Relaxed crystal structures

Bi2Sn2O5 (R-3m), relaxed in r2SCAN+rVV10:
{"group": "R-3m", "cell": {"a": 3.288, "c": 48.699}, "sites": [["Bi", "6c", 0, 0, 0.0421], ["Sn", "6c", 0, 0, 0.4552], ["O", "3a", 0, 0, 0], ["O", "6c", 0, 0, 0.1009], ["O", "6c", 0, 0, 0.1925]]}

Bi2Sn2O5 (P-4m2), relaxed in r2SCAN+rVV10:
{"group": "P-4m2", "cell": {"a": 3.841, "c": 10.472}, "sites": [["O", "1a", 0, 0, 0], ["Bi", "2g", 0, 0.5, 0.1501], ["O", "2e", 0, 0, 0.2823], ["O", "2f", 0.5, 0.5, 0.267], ["Sn", "2g", 0, 0.5, 0.6173]]}

Bi2Sn2O5 (P21/c), relaxed in r2SCAN+rVV10:
{"group": "P2_1/c", "cell": {"a": 42.145, "b": 4.758, "c": 5.734, "beta": 94.18}, "sites": [["Sn", "4e", 0.0315, -0.0002, 0.8605], ["Sn", "4e", 0.0944, 0.0007, 0.5812], ["Sn", "4e", 0.1574, -0.0018, 0.3025], ["Sn", "4e", 0.22, 0.008, 1.0182], ["O", "4e", 0.0123, 0.6931, 0.6407], ["O", "4e", 0.0506, 0.307, 0.0802], ["O", "4e", 0.0753, 0.6927, 0.3618], ["O", "4e", 0.1135, 0.3084, 0.8003], ["O", "4e", 0.1383, 0.6923, 0.0833], ["O", "4e", 0.176, 0.3073, 0.5212], ["O", "4e", 0.2018, 0.6917, 0.8029], ["O", "4e", 0.2393, 0.3038, 0.2441], ["O", "4e", 0.2662, 0.6583, 0.5292], ["O", "4e", 0.3249, 0.7168, 0.9164], ["Bi", "4e", 0.2885, -0.0081, 0.7123], ["Bi", "4e", 0.3566, 0.019, 0.1818], ["Bi", "4e", 0.4112, 0.5941, 0.196], ["Bi", "4e", 0.4743, 0.1058, 0.2347]]}

Bi2Sn2O5 (P21), relaxed in r2SCAN+rVV10:
{"group": "P2_1", "cell": {"a": 38.844, "b": 4.75, "c": 6.471, "beta": 87.61}, "sites": [["Sn", "2a", 0.0303, 0.5021, 0.3674], ["Sn", "2a", 0.0303, 0.5023, 0.8674], ["Sn", "2a", 0.0909, 0.0026, 0.1025], ["Sn", "2a", 0.0909, 0.0026, 0.602], ["Sn", "2a", 0.1519, 0.5028, 0.337], ["Sn", "2a", 0.1512, 0.5, 0.8372], ["Sn", "2a", 0.2119, 0.0035, 0.0712], ["Sn", "2a", 0.2119, 0.0036, 0.5729], ["O", "2a", 0.0065, 0.311, 0.1233], ["O", "2a", 0.0065, 0.3109, 0.6235], ["O", "2a", 0.0542, 0.6932, 0.1116], ["O", "2a", 0.0542, 0.6933, 0.6113], ["O", "2a", 0.0669, 0.1919, 0.3582], ["O", "2a", 0.0671, 0.1935, 0.8582], ["O", "2a", 0.1152, 0.8133, 0.3462], ["O", "2a", 0.1149, 0.8125, 0.8463], ["O", "2a", 0.1273, 0.3144, 0.0946], ["O", "2a", 0.1273, 0.3144, 0.5917], ["O", "2a", 0.1762, 0.6871, 0.0784], ["O", "2a", 0.1762, 0.6871, 0.5835], ["O", "2a", 0.1877, 0.1879, 0.3281], ["O", "2a", 0.1866, 0.1839, 0.8284], ["O", "2a", 0.2352, 0.7996, 0.3162], ["O", "2a", 0.2413, 0.8526, 0.8146], ["O", "2a", 0.2503, 0.2921, 0.0644], ["O", "2a", 0.2503, 0.2923, 0.5605], ["O", "2a", 0.3068, 0.8279, 0.0407], ["O", "2a", 0.3068, 0.8292, 0.5551], ["Bi", "2a", 0.276, 0.5111, 0.306], ["Bi", "2a", 0.2861, 0.131, 0.8034], ["Bi", "2a", 0.3567, 0.6594, 0.0175], ["Bi", "2a", 0.3567, 0.6619, 0.5527], ["Bi", "2a", 0.4143, 0.1122, 0.0398], ["Bi", "2a", 0.4143, 0.115, 0.5028], ["Bi", "2a", 0.4706, 0.6398, -0.0116], ["Bi", "2a", 0.4706, 0.6426, 0.5261]]}

Bi2Sn2O5 (P21), relaxed in r2SCAN+rVV10:
{"group": "P2_1", "cell": {"a": 52.17, "b": 4.723, "c": 4.808, "beta": 91.85}, "sites": [["Sn", "2a", 0.0153, 0.5046, 0.2554], ["Sn", "2a", 0.0459, 0.0045, 0.766], ["Sn", "2a", 0.0764, 0.5045, 0.2767], ["Sn", "2a", 0.107, 0.0047, 0.7875], ["Sn", "2a", 0.1376, 0.505, 0.2985], ["Sn", "2a", 0.1681, 0.0029, 0.8071], ["Sn", "2a", 0.1988, 0.5, 0.316], ["Sn", "2a", 0.2291, 0.0133, 0.8394], ["O", "2a", 0.0153, 0.2016, 0.5637], ["O", "2a", 0.0153, 0.8075, 0.947], ["O", "2a", 0.0459, 0.3075, 0.0744], ["O", "2a", 0.0459, 0.7016, 0.4576], ["O", "2a", 0.0764, 0.2017, 0.5852], ["O", "2a", 0.0764, 0.8076, 0.9684], ["O", "2a", 0.107, 0.3075, 0.096], ["O", "2a", 0.107, 0.7018, 0.479], ["O", "2a", 0.1376, 0.2014, 0.6062], ["O", "2a", 0.1376, 0.8069, -0.0109], ["O", "2a", 0.1682, 0.3063, 0.1167], ["O", "2a", 0.1682, 0.7011, 0.499], ["O", "2a", 0.1986, 0.2079, 0.6341], ["O", "2a", 0.1987, 0.8119, 0.0157], ["O", "2a", 0.231, 0.3166, 0.1483], ["O", "2a", 0.2277, 0.7112, 0.525], ["O", "2a", 0.2596, 0.1708, 0.6363], ["O", "2a", 0.2603, 0.791, -0.0099], ["O", "2a", 0.3073, 0.0549, 0.4432], ["O", "2a", 0.3103, 0.6052, 0.8828], ["Bi", "2a", 0.2627, 0.5522, 0.3842], ["Bi", "2a", 0.2943, 0.0463, 0.8837], ["Bi", "2a", 0.347, 0.0774, 0.4249], ["Bi", "2a", 0.3501, 0.5809, 0.8524], ["Bi", "2a", 0.4114, 0.0738, 0.0181], ["Bi", "2a", 0.4114, 0.5743, 0.4354], ["Bi", "2a", 0.4685, 0.0739, -0.0394], ["Bi", "2a", 0.4685, 0.5741, 0.5422]]}

Bi2Sn2O5 (P21), relaxed in r2SCAN+rVV10:
{"group": "P2_1", "cell": {"a": 44.435, "b": 4.745, "c": 5.722, "beta": 97.69}, "sites": [["Sn", "2a", 0.0301, 0.0061, 0.6251], ["Sn", "2a", 0.0301, 0.5065, 0.1251], ["Sn", "2a", 0.0903, 0.0071, 0.3747], ["Sn", "2a", 0.0903, 0.5059, 0.8753], ["Sn", "2a", 0.1507, 0.0042, 0.126], ["Sn", "2a", 0.1505, 0.5079, 0.6252], ["Sn", "2a", 0.2105, 0.0147, 0.8696], ["Sn", "2a", 0.2106, 0.5, 0.3734], ["O", "2a", 0.0117, 0.7003, 0.396], ["O", "2a", 0.0117, 0.8125, 0.896], ["O", "2a", 0.0485, 0.3124, 0.8542], ["O", "2a", 0.0485, 0.2003, 0.3541], ["O", "2a", 0.072, 0.7001, 0.1461], ["O", "2a", 0.072, 0.8127, 0.6461], ["O", "2a", 0.1087, 0.3133, 0.6038], ["O", "2a", 0.1088, 0.1994, 0.1038], ["O", "2a", 0.1322, 0.7002, 0.8967], ["O", "2a", 0.1321, 0.8125, 0.3961], ["O", "2a", 0.1686, 0.3118, 0.3542], ["O", "2a", 0.1686, 0.2017, 0.8548], ["O", "2a", 0.1924, 0.702, 0.644], ["O", "2a", 0.1931, 0.8136, 0.1461], ["O", "2a", 0.2295, 0.3089, 0.1088], ["O", "2a", 0.2294, 0.2064, 0.6073], ["O", "2a", 0.2546, 0.673, 0.4075], ["O", "2a", 0.2527, 0.8261, 0.8896], ["O", "2a", 0.3114, 0.7003, 0.81], ["O", "2a", 0.3035, 0.9001, 0.2668], ["Bi", "2a", 0.2769, 0.9994, 0.6048], ["Bi", "2a", 0.2752, 0.5222, 0.1064], ["Bi", "2a", 0.3405, -0.0968, 0.0761], ["Bi", "2a", 0.3682, 0.4538, 0.4341], ["Bi", "2a", 0.4027, -0.1005, 0.7409], ["Bi", "2a", 0.4237, 0.4413, 0.1452], ["Bi", "2a", 0.4583, -0.0937, 0.4613], ["Bi", "2a", 0.4848, 0.419, 0.8464]]}

Bi2Sn2O5 (P-1), relaxed in r2SCAN+rVV10:
{"group": "P-1", "cell": {"a": 44.165, "b": 4.753, "c": 5.72, "alpha": 89.91, "beta": 94.18, "gamma": 88}, "sites": [["Sn", "2i", 0.0301, 0.9898, 0.8607], ["Sn", "2i", 0.0301, 0.4902, 0.3605], ["Sn", "2i", 0.0903, 0.9709, 0.5813], ["Sn", "2i", 0.0903, 0.4696, 0.0819], ["Sn", "2i", 0.1507, 0.948, 0.3036], ["Sn", "2i", 0.1505, 0.4518, 0.8029], ["Sn", "2i", 0.2104, 0.9387, 0.0185], ["Sn", "2i", 0.2105, 0.4239, 0.5221], ["O", "2i", 0.0118, 0.6896, 0.6406], ["O", "2i", 0.0117, 0.8026, 0.1406], ["O", "2i", 0.0484, 0.2903, 0.0807], ["O", "2i", 0.0484, 0.1775, 0.5805], ["O", "2i", 0.072, 0.6696, 0.3617], ["O", "2i", 0.072, 0.7828, 0.8618], ["O", "2i", 0.1086, 0.2713, 0.8014], ["O", "2i", 0.1087, 0.1568, 0.3012], ["O", "2i", 0.1322, 0.6498, 0.0833], ["O", "2i", 0.1321, 0.7627, 0.5828], ["O", "2i", 0.1685, 0.2497, 0.5231], ["O", "2i", 0.1686, 0.1393, 0.0236], ["O", "2i", 0.1924, 0.6318, 0.8015], ["O", "2i", 0.193, 0.7435, 0.3034], ["O", "2i", 0.2294, 0.2266, 0.2486], ["O", "2i", 0.2293, 0.1244, 0.7473], ["O", "2i", 0.2545, 0.5825, 0.535], ["O", "2i", 0.2527, 0.7367, 0.0184], ["O", "2i", 0.3113, 0.5922, 0.9105], ["O", "2i", 0.3035, 0.7918, 0.3713], ["Bi", "2i", 0.2768, 0.9013, 0.7212], ["Bi", "2i", 0.2752, 0.4251, 0.2241], ["Bi", "2i", 0.3405, 0.783, 0.1629], ["Bi", "2i", 0.3682, 0.3217, 0.506], ["Bi", "2i", 0.4022, 0.7579, 0.7935], ["Bi", "2i", 0.4236, 0.2904, 0.1869], ["Bi", "2i", 0.4574, 0.7426, 0.4815], ["Bi", "2i", 0.4851, 0.27, 0.8557]]}

Bi2Sn2O5 (P21), relaxed in r2SCAN+rVV10:
{"group": "P2_1", "cell": {"a": 45.883, "b": 4.669, "c": 5.749, "beta": 90.13}, "sites": [["Sn", "2a", 0.0291, 0.0047, 0.5958], ["Sn", "2a", 0.0291, 0.505, 0.0959], ["Sn", "2a", 0.0872, 0.0054, 0.2874], ["Sn", "2a", 0.0872, 0.5043, 0.7874], ["Sn", "2a", 0.1454, 0.003, 0.9796], ["Sn", "2a", 0.1454, 0.507, 0.4797], ["Sn", "2a", 0.2033, 0.0118, 0.6688], ["Sn", "2a", 0.2033, 0.4981, 0.1689], ["O", "2a", 0.011, 0.7033, 0.3817], ["O", "2a", 0.011, 0.8064, 0.8817], ["O", "2a", 0.0471, 0.3063, 0.8101], ["O", "2a", 0.0471, 0.2034, 0.3101], ["O", "2a", 0.0692, 0.7034, 0.0732], ["O", "2a", 0.0692, 0.8064, 0.5732], ["O", "2a", 0.1053, 0.3065, 0.5017], ["O", "2a", 0.1053, 0.2034, 0.0018], ["O", "2a", 0.1272, 0.7044, 0.7646], ["O", "2a", 0.1272, 0.8054, 0.2646], ["O", "2a", 0.1633, 0.3031, 0.1958], ["O", "2a", 0.1632, 0.206, 0.6948], ["O", "2a", 0.1856, 0.7056, 0.4544], ["O", "2a", 0.1854, 0.804, 0.9543], ["O", "2a", 0.2219, 0.3003, 0.8903], ["O", "2a", 0.2226, 0.2112, 0.3912], ["O", "2a", 0.2433, 0.7007, 0.1448], ["O", "2a", 0.2435, 0.8138, 0.6495], ["O", "2a", 0.2909, 0.5658, 0.4636], ["O", "2a", 0.2941, 0.9116, 0.9573], ["Bi", "2a", 0.2664, 0.9864, 0.3511], ["Bi", "2a", 0.2663, 0.5153, 0.8498], ["Bi", "2a", 0.3374, -0.0142, 0.8698], ["Bi", "2a", 0.3356, 0.5027, 0.5008], ["Bi", "2a", 0.4017, 0.523, 0.1026], ["Bi", "2a", 0.405, 0.0221, 0.4572], ["Bi", "2a", 0.4655, 0.5218, 0.9622], ["Bi", "2a", 0.4684, 0.0213, 0.6084]]}
